Relaxed crystal structures

TlIrF6 (R-3m), relaxed in r2SCAN:
{"group": "R-3m", "cell": {"a": 7.703, "c": 7.561}, "sites": [["Tl", "3a", 0, 0, 0], ["Ir", "3b", 0, 0, 0.5], ["F", "18h", 0.1138, 0.8862, 0.6492]]}

IrF6 (R-3), relaxed in r2SCAN:
{"group": "R-3", "cell": {"a": 5.016, "c": 13.897}, "sites": [["Ir", "3a", 0, 0, 0], ["F", "18f", 0.299, 0.3021, 0.0767]]}

IrF7 (Aea2), relaxed in r2SCAN:
{"group": "Aea2", "cell": {"a": 8.431, "b": 9.314, "c": 6.02}, "sites": [["Ir", "4a", 0, 0, 0], ["F", "4a", 0, 0, 0.3113], ["F", "8b", 0.1851, 0.1067, -0.0001], ["F", "8b", 0.8872, 0.1618, 0.0964], ["F", "8b", 0.9275, 0.0986, 0.7482]]}

IrF6 (R-3), relaxed in HSE06:
{"group": "R-3", "cell": {"a": 5.584, "c": 15.16}, "sites": [["Ir", "3a", 0, 0, 0], ["F", "18f", 0.2675, 0.2683, 0.0697]]}

AgIrF7 (C2), relaxed in r2SCAN:
{"group": "C2", "cell": {"a": 13.734, "b": 6.573, "c": 7.69, "beta": 121.01}, "sites": [["Ag", "4c", 0.0004, 0, 0.2481], ["Ir", "4c", 0.2483, 0.2546, 0.2467], ["F", "2a", 0, 0.8877, 0], ["F", "2b", 0, 0.091, 0.5], ["F", "4c", 0.1261, 0.2605, 0.972], ["F", "4c", 0.1292, 0.7462, 0.4794], ["F", "4c", 0.1401, 0.2389, 0.3319], ["F", "4c", 0.1455, 0.773, 0.8421], ["F", "4c", 0.2451, 0.5349, 0.253], ["F", "4c", 0.2488, 0.4742, 0.7587]]}

AgIrF7 (C2/m), relaxed in r2SCAN:
{"group": "C2/m", "cell": {"a": 11.19, "b": 9.068, "c": 6.591, "beta": 98.98}, "sites": [["Ag", "4g", 0, 0.1847, 0], ["Ir", "4i", 0.836, 0.5, 0.1963], ["F", "4i", 0.9575, 0, 0.1596], ["F", "8j", 0.9612, 0.3505, 0.2141], ["F", "8j", 0.7183, 0.3493, 0.1796], ["F", "4i", 0.8299, 0.5, 0.9152], ["F", "4i", 0.8491, 0.5, 0.4775]]}

ZnIrF7 (Imma), relaxed in r2SCAN:
{"group": "Imma", "cell": {"a": 7.202, "b": 11.263, "c": 6.712}, "sites": [["Zn", "4c", 0.25, 0.25, 0.25], ["Ir", "4a", 0, 0, 0], ["F", "4e", 0, 0.25, 0.3354], ["F", "8h", 0, 0.0322, 0.7321], ["F", "16j", 0.1901, 0.1177, 0.0383]]}

IrF5 (C2221), relaxed in r2SCAN:
{"group": "C222_1", "cell": {"a": 14.068, "b": 5.028, "c": 4.791}, "sites": [["Ir", "4a", 0.1013, 0, 0], ["F", "4b", 0, 0.1604, 0.25], ["F", "8c", 0.1932, 0.1456, 0.23], ["F", "8c", 0.095, 0.6999, 0.2186]]}

TlIrF8 (P-1), relaxed in r2SCAN:
{"group": "P-1", "cell": {"a": 5.216, "b": 6.251, "c": 5.157, "alpha": 119.75, "beta": 89.43, "gamma": 87.35}, "sites": [["Ir", "1a", 0, 0, 0], ["Tl", "1e", 0.5, 0.5, 0], ["F", "2i", 0.1265, 0.3083, 0.0748], ["F", "2i", 0.6858, 0.1026, 0.8922], ["F", "2i", 0.8754, 0.1447, 0.3884], ["F", "2i", 0.641, 0.6337, 0.3948]]}

MgIrF7 (Imma), relaxed in r2SCAN:
{"group": "Imma", "cell": {"a": 7.216, "b": 11.029, "c": 6.751}, "sites": [["Mg", "4c", 0.25, 0.25, 0.25], ["Ir", "4a", 0, 0, 0], ["F", "4e", 0, 0.25, 0.3269], ["F", "8h", 0, 0.0406, 0.7368], ["F", "16j", 0.1917, 0.1175, 0.0461]]}

ZnIrF7 (P-1), relaxed in r2SCAN:
{"group": "P-1", "cell": {"a": 6.834, "b": 6.821, "c": 6.254, "alpha": 77.19, "beta": 92.39, "gamma": 78.12}, "sites": [["Zn", "2i", 0.8342, 0.1656, 0.0017], ["Ir", "2i", 0.3185, 0.2662, 0.1747], ["F", "2i", 0.9622, 0.9015, 0.1927], ["F", "2i", 0.6076, 0.232, 0.1936], ["F", "2i", 0.2895, 0.5496, 0.195], ["F", "2i", 0.3541, 0.9839, 0.1561], ["F", "2i", 0.0312, 0.3071, 0.1584], ["F", "2i", 0.3117, 0.3523, 0.8747], ["F", "2i", 0.3306, 0.1845, 0.4749]]}
